Relaxed structures from a DFT study of C on Se's site in free-standing monolayer WSe2 (2H) under 2% biaxial compression

They can include metastable forms and reference structures, such as a clean host or a free molecule. Learned potentials proposed many of the starting structures, and made any amorphous part.

A slab (CSe71W36, charge -2), relaxed in r2SCAN+rVV10:
108
Lattice="19.3992 0 0 -9.6996 16.8002 0 0 0 19" pbc="T T F"
Se 0 1.866 7.65
Se 3.243 1.875 7.904
Se 6.471 1.864 7.95
Se 12.928 1.863 7.95
Se 16.157 1.874 7.904
Se -1.627 4.671 7.904
Se 1.629 4.67 7.904
Se 4.863 4.673 7.947
Se 14.538 4.673 7.946
Se -3.232 7.472 7.95
Se 0.001 7.471 7.937
Se 3.234 7.471 7.95
Se -6.461 13.064 7.95
Se 6.462 13.064 7.95
Se 9.7 13.053 7.946
Se -8.084 15.855 7.904
Se -4.845 15.864 7.937
Se 4.846 15.864 7.937
Se 8.085 15.854 7.903
Se 9.7 1.867 7.971
Se 8.087 4.666 7.97
Se 11.313 4.666 7.97
Se 6.469 7.469 7.97
Se 9.7 7.466 7.978
Se 12.932 7.469 7.97
Se -4.849 10.266 7.971
Se -1.616 10.269 7.964
Se 1.617 10.269 7.964
Se 4.85 10.266 7.971
Se 8.082 10.264 7.97
Se 11.319 10.263 7.97
Se -3.23 13.065 7.964
Se 0 13.066 7.968
Se 3.231 13.065 7.964
Se -1.614 15.865 7.965
Se 1.614 15.865 7.964
W 0 0.136 9.541
W -1.498 2.731 9.541
W 1.497 2.731 9.542
W 3.223 0.006 9.595
W 6.458 -0.001 9.641
W 12.942 -0.001 9.641
W 16.177 0.006 9.594
W 4.851 2.807 9.624
W 14.549 2.806 9.623
W 0.001 5.587 9.595
W 3.24 5.597 9.624
W 16.161 5.596 9.623
W -1.611 8.392 9.641
W 1.613 8.392 9.641
W -4.853 14.007 9.641
W 4.854 14.007 9.641
W 8.089 13.996 9.623
W 11.311 13.996 9.623
W 8.075 2.795 9.655
W 11.325 2.795 9.655
W 6.466 5.599 9.652
W 9.7 5.597 9.663
W 12.935 5.599 9.652
W -4.841 8.395 9.654
W 4.842 8.395 9.655
W 8.081 8.401 9.663
W 11.319 8.401 9.663
W -6.466 11.209 9.654
W -3.231 11.2 9.655
W 0 11.199 9.654
W 3.232 11.2 9.655
W 6.467 11.209 9.655
W 9.7 11.201 9.652
W -1.617 14 9.655
W 1.618 14 9.654
W 0 16.798 9.655
C -0.001 1.866 10.554
Se 3.149 1.882 11.27
Se 6.438 1.864 11.333
Se 9.7 1.866 11.341
Se 12.962 1.864 11.333
Se 16.251 1.882 11.269
Se -1.587 4.585 11.269
Se 1.589 4.585 11.27
Se 4.832 4.656 11.322
Se 8.076 4.662 11.346
Se 11.324 4.662 11.346
Se 14.568 4.656 11.321
Se -3.216 7.442 11.333
Se 0 7.424 11.315
Se 3.218 7.442 11.333
Se 6.459 7.462 11.346
Se 9.7 7.466 11.35
Se 12.941 7.462 11.346
Se -4.849 10.266 11.341
Se -1.614 10.255 11.339
Se 1.615 10.255 11.339
Se 4.85 10.266 11.341
Se 8.083 10.275 11.346
Se 11.317 10.275 11.346
Se -6.479 13.093 11.333
Se -3.242 13.074 11.339
Se 0 13.066 11.343
Se 3.243 13.074 11.339
Se 6.48 13.093 11.333
Se 9.7 13.088 11.321
Se -8.138 15.932 11.269
Se -4.886 15.888 11.315
Se -1.627 15.871 11.339
Se 1.628 15.871 11.339
Se 4.887 15.888 11.315
Se 8.139 15.932 11.269

A slab (CSe71W36, charge -2), relaxed in HSE06:
108
Lattice="19.3288 0 0 -9.6644 16.7392 0 0 0 19" pbc="T T F"
Se 0 1.86 7.657
Se 3.231 1.867 7.906
Se 16.099 1.867 7.905
Se -1.621 4.654 7.905
Se 1.622 4.653 7.906
Se 4.846 4.657 7.947
Se 14.484 4.657 7.947
Se 0 7.445 7.938
Se 9.665 13.004 7.947
Se -8.055 15.798 7.906
Se -4.828 15.807 7.939
Se 4.828 15.807 7.938
Se 8.056 15.798 7.906
Se 6.447 1.858 7.951
Se 9.665 1.86 7.972
Se 12.882 1.858 7.951
Se 8.058 4.65 7.971
Se 11.272 4.65 7.971
Se -3.221 7.444 7.951
Se 3.222 7.444 7.951
Se 6.445 7.443 7.971
Se 9.665 7.44 7.979
Se 12.885 7.443 7.971
Se -4.832 10.229 7.972
Se -1.61 10.232 7.966
Se 1.611 10.232 7.966
Se 4.833 10.229 7.972
Se 8.052 10.226 7.971
Se 11.277 10.226 7.971
Se -6.439 13.017 7.951
Se -3.219 13.018 7.966
Se 0 13.019 7.969
Se 3.22 13.018 7.966
Se 6.44 13.017 7.951
Se -1.608 15.808 7.966
Se 1.609 15.808 7.966
W 0 0.136 9.54
W -1.494 2.722 9.539
W 1.493 2.722 9.54
W 3.212 0.006 9.593
W 6.435 0 9.639
W 12.895 0 9.639
W 16.117 0.006 9.593
W 4.833 2.799 9.621
W 14.497 2.798 9.621
W 0 5.568 9.593
W 3.23 5.576 9.621
W 6.443 5.58 9.649
W 12.887 5.579 9.649
W 16.1 5.575 9.621
W -1.606 8.362 9.639
W 1.607 8.362 9.639
W 9.665 11.16 9.649
W 8.062 13.945 9.621
W 11.268 13.945 9.621
W -4.836 13.957 9.639
W 4.837 13.957 9.639
W 9.665 -0.001 9.653
W 8.046 2.786 9.652
W 11.283 2.786 9.652
W 9.665 5.577 9.66
W -4.825 8.365 9.652
W 4.825 8.365 9.652
W 8.052 8.371 9.66
W 11.278 8.371 9.66
W -6.443 11.168 9.652
W -3.22 11.16 9.653
W 0 11.158 9.652
W 3.221 11.16 9.653
W 6.443 11.168 9.652
W -1.611 13.95 9.652
W 1.612 13.95 9.652
C 0 1.86 10.552
Se 3.139 1.876 11.264
Se 6.414 1.859 11.326
Se 9.665 1.86 11.335
Se 12.916 1.859 11.326
Se 16.191 1.876 11.264
Se -1.582 4.57 11.264
Se 1.584 4.57 11.264
Se 4.816 4.64 11.315
Se 8.047 4.645 11.339
Se 11.283 4.645 11.339
Se 14.514 4.64 11.315
Se -3.205 7.415 11.326
Se 0 7.397 11.309
Se 3.206 7.415 11.326
Se 6.436 7.436 11.339
Se 9.665 7.44 11.343
Se 12.894 7.436 11.339
Se -4.832 10.229 11.335
Se -1.609 10.217 11.332
Se 1.61 10.217 11.332
Se 4.833 10.23 11.335
Se 8.054 10.238 11.339
Se 11.276 10.238 11.339
Se -6.456 13.045 11.326
Se -3.231 13.027 11.332
Se 0 13.019 11.336
Se 3.231 13.027 11.332
Se 6.457 13.045 11.326
Se 9.665 13.039 11.315
Se -4.868 15.83 11.309
Se -1.621 15.814 11.332
Se 1.622 15.814 11.332
Se 4.869 15.83 11.309
Se -8.109 15.873 11.264
Se 8.11 15.873 11.264

A slab (CSe71W36), relaxed in HSE06:
108
Lattice="19.3288 0 0 -9.6644 16.7392 0 0 0 19" pbc="T T F"
Se 0 1.86 7.684
Se 3.258 1.85 7.855
Se 16.071 1.85 7.855
Se 6.46 1.858 7.918
Se 9.665 1.861 7.937
Se 12.869 1.858 7.919
Se -1.621 4.686 7.855
Se 1.62 4.687 7.855
Se 4.84 4.654 7.914
Se 8.057 4.652 7.94
Se 11.272 4.652 7.94
Se 14.489 4.654 7.915
Se 6.447 7.441 7.94
Se 9.664 7.439 7.948
Se 12.882 7.441 7.94
Se -3.228 7.455 7.919
Se 0 7.471 7.896
Se 3.228 7.455 7.918
Se -4.834 10.228 7.937
Se -1.612 10.239 7.929
Se 1.612 10.239 7.929
Se 4.834 10.229 7.937
Se 8.054 10.225 7.94
Se 11.275 10.225 7.94
Se -6.433 13.005 7.918
Se -3.214 13.013 7.929
Se 0 13.019 7.933
Se 3.214 13.013 7.929
Se 6.433 13.005 7.918
Se 9.664 13.011 7.914
Se -8.027 15.782 7.855
Se -4.805 15.793 7.896
Se -1.602 15.806 7.929
Se 1.602 15.806 7.929
Se 4.805 15.793 7.896
Se 8.026 15.782 7.855
W 0 0.044 9.48
W -1.572 2.767 9.48
W 1.572 2.767 9.48
W 0 5.589 9.549
W -6.435 16.735 9.549
W 6.435 16.735 9.549
W 9.664 0 9.62
W 4.824 2.779 9.581
W 8.051 2.788 9.621
W 11.278 2.788 9.621
W 14.505 2.779 9.581
W -3.208 5.577 9.581
W 3.208 5.578 9.581
W 6.437 5.576 9.618
W 9.664 5.578 9.631
W 12.891 5.576 9.618
W -4.829 8.368 9.621
W -1.609 8.371 9.602
W 1.609 8.371 9.602
W 4.829 8.368 9.621
W 8.053 8.37 9.63
W 11.276 8.37 9.631
W -6.443 11.163 9.621
W -3.221 11.159 9.62
W 0 11.16 9.618
W 3.221 11.159 9.619
W 6.443 11.163 9.621
W 9.664 11.166 9.618
W -1.61 13.949 9.618
W 1.61 13.949 9.618
W -8.049 13.962 9.581
W -4.83 13.95 9.602
W 4.83 13.95 9.602
W 8.049 13.962 9.581
W -3.221 16.737 9.602
W 3.221 16.737 9.602
C 0 1.86 10.335
Se 3.151 1.853 11.219
Se 16.179 1.853 11.219
Se -1.569 4.591 11.219
Se 1.57 4.592 11.219
Se -8.083 15.874 11.219
Se 8.083 15.874 11.219
Se 6.42 1.857 11.289
Se 9.664 1.859 11.306
Se 12.91 1.857 11.289
Se 4.803 4.633 11.277
Se 8.044 4.646 11.309
Se 11.284 4.646 11.309
Se 14.525 4.633 11.278
Se -3.207 7.421 11.289
Se 0 7.418 11.273
Se 3.207 7.421 11.289
Se 6.435 7.434 11.309
Se 9.664 7.44 11.316
Se 12.894 7.434 11.309
Se -4.831 10.23 11.306
Se -1.609 10.222 11.3
Se 1.61 10.222 11.3
Se 4.831 10.23 11.306
Se 8.055 10.239 11.309
Se 11.274 10.239 11.309
Se -6.452 13.041 11.289
Se -3.227 13.024 11.3
Se 0 13.019 11.304
Se 3.227 13.024 11.3
Se 6.452 13.041 11.289
Se 9.664 13.053 11.277
Se -4.851 15.82 11.273
Se -1.618 15.812 11.3
Se 1.618 15.812 11.3
Se 4.851 15.82 11.273

A slab (CSe71W36, charge -1, net moment 1 μB), relaxed in HSE06:
108
Lattice="19.3288 0 0 -9.6644 16.7392 0 0 0 19" pbc="T T F"
Se 0 1.86 7.676
Se 3.243 1.857 7.87
Se 6.452 1.859 7.93
Se 9.665 1.861 7.949
Se 12.878 1.859 7.93
Se 16.086 1.858 7.87
Se -1.619 4.669 7.87
Se 1.62 4.669 7.87
Se 4.841 4.654 7.925
Se 14.488 4.655 7.925
Se -3.225 7.447 7.93
Se 3.225 7.447 7.929
Se 0 7.458 7.91
Se -4.833 10.229 7.949
Se -1.612 10.235 7.94
Se 1.612 10.235 7.94
Se 4.834 10.229 7.949
Se -6.438 13.012 7.929
Se -3.217 13.015 7.941
Se 0 13.019 7.944
Se 3.217 13.015 7.94
Se 6.438 13.012 7.929
Se 9.665 13.01 7.925
Se -8.041 15.792 7.87
Se -4.816 15.8 7.91
Se -1.605 15.807 7.941
Se 1.605 15.807 7.94
Se 4.816 15.8 7.91
Se 8.041 15.792 7.87
Se 8.057 4.651 7.95
Se 11.272 4.651 7.95
Se 6.445 7.442 7.95
Se 9.665 7.439 7.958
Se 12.884 7.442 7.95
Se 8.053 10.226 7.95
Se 11.276 10.226 7.95
W 0 0.086 9.499
W -1.536 2.747 9.499
W 1.536 2.747 9.5
W 3.219 0.001 9.562
W 6.439 -0.001 9.613
W 9.665 -0.001 9.63
W 12.891 -0.001 9.613
W 16.11 0.001 9.562
W 4.822 2.787 9.594
W 8.048 2.787 9.63
W 11.281 2.787 9.63
W 14.508 2.787 9.594
W -3.213 5.572 9.594
W 0 5.577 9.562
W 3.214 5.572 9.594
W 6.439 5.577 9.628
W 9.665 5.577 9.64
W 12.89 5.577 9.628
W -4.827 8.366 9.63
W -1.608 8.366 9.613
W 1.608 8.366 9.613
W 4.827 8.366 9.63
W 8.052 8.371 9.64
W 11.277 8.371 9.64
W -6.443 11.166 9.63
W -3.221 11.16 9.629
W 0 11.159 9.628
W 3.221 11.16 9.629
W 6.444 11.166 9.63
W 9.665 11.164 9.628
W -1.611 13.95 9.628
W 1.612 13.95 9.628
W -8.056 13.96 9.594
W -4.834 13.954 9.613
W 4.834 13.954 9.613
W 8.057 13.96 9.594
C 0 1.86 10.478
Se 3.138 1.863 11.235
Se 16.191 1.863 11.235
Se -1.571 4.576 11.235
Se 1.572 4.576 11.235
Se -8.098 15.88 11.235
Se 8.098 15.88 11.235
Se 6.414 1.858 11.299
Se 9.665 1.859 11.314
Se 12.916 1.858 11.299
Se 4.806 4.634 11.289
Se 8.045 4.645 11.318
Se 11.284 4.645 11.318
Se 14.523 4.634 11.289
Se -3.205 7.415 11.299
Se 0 7.406 11.283
Se 3.206 7.415 11.299
Se 6.434 7.434 11.318
Se 9.665 7.44 11.324
Se 12.895 7.434 11.318
Se -4.831 10.23 11.314
Se -1.609 10.219 11.309
Se 1.61 10.219 11.309
Se 4.832 10.23 11.314
Se 8.054 10.24 11.318
Se 11.275 10.24 11.318
Se -6.456 13.046 11.299
Se -3.23 13.026 11.309
Se 0 13.019 11.313
Se 3.23 13.026 11.309
Se 6.457 13.046 11.299
Se 9.665 13.05 11.289
Se -4.861 15.826 11.283
Se -1.62 15.813 11.309
Se 1.621 15.813 11.309
Se 4.862 15.826 11.283

A slab (CSe71W36), relaxed in rev-vdW-DF2:
108
Lattice="19.4298 0 0 -9.7149 16.8267 0 0 0 19" pbc="T T F"
Se 0 1.87 7.66
Se 3.272 1.861 7.843
Se 16.158 1.861 7.843
Se -1.628 4.708 7.843
Se 1.628 4.708 7.843
Se -8.071 15.867 7.843
Se 8.071 15.867 7.843
Se 6.493 1.868 7.902
Se 9.715 1.872 7.921
Se 12.937 1.868 7.902
Se 4.864 4.678 7.9
Se 8.099 4.676 7.924
Se 11.331 4.676 7.923
Se 14.566 4.678 7.9
Se -3.245 7.493 7.902
Se 0 7.508 7.88
Se 3.245 7.493 7.903
Se 6.48 7.48 7.924
Se 9.715 7.479 7.931
Se 12.95 7.48 7.923
Se -4.859 10.282 7.92
Se -1.621 10.292 7.911
Se 1.621 10.292 7.912
Se 4.859 10.282 7.921
Se 8.096 10.279 7.924
Se 11.334 10.279 7.923
Se -6.467 13.075 7.902
Se -3.232 13.082 7.911
Se 0 13.087 7.915
Se 3.232 13.082 7.912
Se 6.467 13.074 7.902
Se 9.715 13.08 7.9
Se -4.832 15.877 7.88
Se -1.611 15.889 7.911
Se 1.611 15.889 7.911
Se 4.832 15.877 7.88
W 0 0.051 9.491
W -1.575 2.779 9.491
W 1.575 2.779 9.491
W 9.715 0 9.623
W 4.85 2.794 9.587
W 8.092 2.803 9.625
W 11.338 2.803 9.625
W 14.58 2.793 9.587
W -3.225 5.608 9.587
W 0 5.618 9.556
W 3.225 5.608 9.587
W 6.471 5.606 9.623
W 9.715 5.607 9.634
W 12.958 5.606 9.622
W -4.854 8.411 9.625
W -1.617 8.414 9.607
W 1.618 8.414 9.607
W 4.854 8.411 9.625
W 8.094 8.414 9.634
W 11.336 8.414 9.634
W -6.477 11.222 9.625
W -3.238 11.218 9.622
W 0 11.218 9.62
W 3.238 11.218 9.623
W 6.477 11.222 9.625
W 9.715 11.224 9.622
W -8.09 14.034 9.587
W -4.856 14.023 9.607
W -1.619 14.022 9.62
W 1.619 14.022 9.62
W 4.856 14.023 9.607
W 8.09 14.034 9.587
W -6.469 16.822 9.556
W -3.238 16.825 9.607
W 3.238 16.825 9.607
W 6.469 16.822 9.556
C 0 1.87 10.364
Se 3.167 1.863 11.246
Se 16.263 1.863 11.246
Se -1.578 4.615 11.246
Se 1.578 4.615 11.246
Se -8.126 15.957 11.246
Se 8.126 15.957 11.246
Se 6.454 1.866 11.315
Se 9.715 1.869 11.33
Se 12.976 1.866 11.315
Se 4.829 4.658 11.303
Se 8.087 4.67 11.333
Se 11.343 4.67 11.333
Se 14.601 4.658 11.303
Se -3.224 7.461 11.315
Se 0 7.457 11.299
Se 3.224 7.461 11.315
Se 6.469 7.473 11.334
Se 9.715 7.479 11.34
Se 12.961 7.473 11.333
Se -4.856 10.284 11.33
Se -1.618 10.276 11.324
Se 1.618 10.276 11.324
Se 4.857 10.284 11.33
Se 8.097 10.293 11.333
Se 11.333 10.293 11.333
Se -6.485 13.109 11.315
Se -3.244 13.092 11.324
Se 0 13.087 11.327
Se 3.244 13.092 11.324
Se 6.485 13.109 11.315
Se 9.715 13.12 11.303
Se -4.876 15.903 11.299
Se -1.626 15.894 11.324
Se 1.626 15.894 11.324
Se 4.876 15.903 11.299

A slab (CSe71W36, charge -1, net moment 1 μB), relaxed in rev-vdW-DF2:
108
Lattice="19.4298 0 0 -9.7149 16.8267 0 0 0 19" pbc="T T F"
Se 0 1.87 7.65
Se 3.259 1.868 7.859
Se 6.486 1.868 7.915
Se 9.715 1.871 7.934
Se 12.944 1.868 7.914
Se 16.171 1.868 7.858
Se -1.628 4.693 7.858
Se 1.628 4.693 7.859
Se 4.865 4.678 7.911
Se 8.098 4.675 7.936
Se 11.331 4.675 7.936
Se 14.565 4.678 7.911
Se -3.241 7.487 7.915
Se 0 7.497 7.895
Se 3.241 7.487 7.915
Se 6.479 7.48 7.936
Se 9.715 7.478 7.943
Se 12.951 7.48 7.936
Se -4.859 10.282 7.934
Se -1.62 10.289 7.925
Se 1.62 10.289 7.925
Se 4.858 10.282 7.934
Se 8.095 10.28 7.936
Se 11.335 10.28 7.936
Se -6.471 13.08 7.915
Se -3.234 13.084 7.926
Se 0 13.087 7.929
Se 3.234 13.084 7.925
Se 6.471 13.08 7.914
Se 9.715 13.079 7.911
Se -8.084 15.875 7.859
Se -4.841 15.883 7.895
Se -1.614 15.89 7.925
Se 1.614 15.89 7.925
Se 4.841 15.883 7.895
Se 8.083 15.875 7.858
W 0 0.09 9.509
W -1.541 2.759 9.509
W 1.541 2.759 9.509
W 3.237 0.001 9.569
W 6.472 -0.001 9.62
W 9.715 -0.001 9.635
W 12.957 -0.001 9.619
W 16.193 0.001 9.569
W 4.849 2.8 9.601
W 8.09 2.801 9.636
W 11.34 2.801 9.636
W 14.581 2.8 9.601
W -3.23 5.604 9.601
W 0 5.608 9.569
W 3.231 5.604 9.601
W 6.472 5.606 9.634
W 9.715 5.606 9.646
W 12.958 5.606 9.634
W -4.852 8.41 9.636
W -1.616 8.41 9.619
W 1.616 8.41 9.619
W 4.851 8.41 9.636
W 8.094 8.415 9.646
W 11.336 8.414 9.646
W -6.477 11.225 9.636
W -3.237 11.218 9.635
W 0 11.217 9.633
W 3.237 11.218 9.635
W 6.477 11.225 9.636
W 9.715 11.223 9.634
W -8.096 14.032 9.601
W -4.858 14.027 9.62
W -1.619 14.022 9.633
W 1.619 14.022 9.633
W 4.858 14.027 9.619
W 8.096 14.031 9.601
C 0 1.869 10.481
Se 3.156 1.873 11.262
Se 6.448 1.867 11.327
Se 9.715 1.869 11.34
Se 12.981 1.867 11.327
Se 16.274 1.873 11.261
Se -1.581 4.601 11.262
Se 1.581 4.601 11.261
Se 4.831 4.659 11.316
Se 8.087 4.669 11.344
Se 11.343 4.669 11.344
Se 14.599 4.659 11.316
Se 0 7.446 11.311
Se -3.222 7.455 11.327
Se 3.222 7.455 11.327
Se 6.468 7.473 11.344
Se 12.962 7.473 11.344
Se -4.857 10.283 11.34
Se -1.618 10.273 11.335
Se 1.618 10.273 11.335
Se 4.856 10.283 11.34
Se 8.096 10.293 11.344
Se 11.334 10.293 11.344
Se -6.488 13.113 11.327
Se -3.246 13.094 11.335
Se 0 13.087 11.339
Se 3.246 13.094 11.335
Se 6.488 13.113 11.327
Se 9.715 13.118 11.316
Se -4.886 15.908 11.311
Se -1.628 15.895 11.335
Se 1.628 15.895 11.335
Se 4.886 15.908 11.31
Se -8.14 15.962 11.261
Se 8.139 15.962 11.261
Se 9.715 7.478 11.35

A slab (CSe71W36, charge -2), relaxed in rev-vdW-DF2:
108
Lattice="19.4298 0 0 -9.7149 16.8267 0 0 0 19" pbc="T T F"
Se 0 1.869 7.636
Se 3.249 1.877 7.884
Se 6.481 1.867 7.93
Se 12.948 1.866 7.93
Se 16.181 1.876 7.884
Se -1.629 4.68 7.884
Se 1.631 4.68 7.884
Se 4.869 4.68 7.928
Se 14.562 4.68 7.928
Se -3.237 7.484 7.93
Se 0 7.484 7.917
Se 3.238 7.484 7.93
Se -1.619 10.286 7.944
Se 1.62 10.286 7.944
Se -6.471 13.085 7.93
Se -3.235 13.086 7.944
Se 0 13.087 7.947
Se 3.235 13.085 7.944
Se 6.472 13.085 7.93
Se 9.715 13.075 7.928
Se -8.096 15.88 7.884
Se -4.852 15.889 7.917
Se -1.616 15.891 7.944
Se 1.616 15.89 7.944
Se 4.852 15.889 7.916
Se 8.096 15.879 7.884
Se 9.715 1.87 7.952
Se 8.099 4.674 7.951
Se 11.331 4.674 7.951
Se 6.479 7.481 7.951
Se 9.715 7.479 7.959
Se 12.952 7.481 7.951
Se -4.858 10.283 7.952
Se 4.858 10.283 7.952
Se 8.095 10.28 7.951
Se 11.336 10.28 7.951
W 0 0.131 9.54
W -1.506 2.739 9.54
W 1.504 2.738 9.541
W 3.229 0.006 9.592
W 6.469 -0.001 9.638
W 12.961 -0.001 9.638
W 16.201 0.005 9.591
W 4.858 2.809 9.622
W 14.572 2.809 9.621
W 0.001 5.598 9.592
W 3.243 5.607 9.622
W 12.955 5.608 9.65
W 16.188 5.607 9.621
W -1.614 8.407 9.638
W 1.615 8.407 9.638
W 9.715 11.22 9.65
W -4.86 14.03 9.638
W 4.861 14.029 9.638
W 8.099 14.02 9.621
W 11.331 14.02 9.621
W 8.087 2.8 9.652
W 11.343 2.8 9.652
W 6.476 5.608 9.65
W 9.715 5.606 9.661
W -4.849 8.408 9.652
W 4.849 8.408 9.652
W 8.094 8.415 9.661
W 11.337 8.415 9.661
W -6.477 11.228 9.652
W -3.236 11.219 9.652
W 0 11.218 9.651
W 3.237 11.219 9.652
W 6.477 11.228 9.652
W -1.619 14.023 9.651
W 1.619 14.022 9.651
W 0 16.825 9.652
C -0.001 1.869 10.554
Se 3.155 1.885 11.284
Se 6.448 1.867 11.348
Se 12.982 1.867 11.347
Se 16.275 1.884 11.283
Se -1.589 4.594 11.283
Se 1.59 4.594 11.284
Se 4.839 4.663 11.336
Se 14.592 4.663 11.335
Se 0 7.437 11.329
Se -3.221 7.455 11.347
Se 3.222 7.455 11.348
Se -6.488 13.114 11.347
Se 6.489 13.114 11.347
Se 9.715 13.11 11.335
Se -4.893 15.913 11.329
Se 4.894 15.913 11.329
Se -8.15 15.958 11.283
Se 8.15 15.957 11.283
Se 9.715 1.869 11.354
Se 8.088 4.67 11.361
Se 11.342 4.67 11.36
Se 6.469 7.474 11.36
Se 9.715 7.479 11.364
Se 12.961 7.474 11.36
Se -4.857 10.283 11.354
Se -1.617 10.272 11.352
Se 1.617 10.272 11.352
Se 4.857 10.283 11.354
Se 8.096 10.292 11.36
Se 11.334 10.292 11.36
Se -3.247 13.095 11.352
Se 0 13.087 11.356
Se 3.247 13.095 11.352
Se -1.63 15.896 11.352
Se 1.63 15.896 11.352
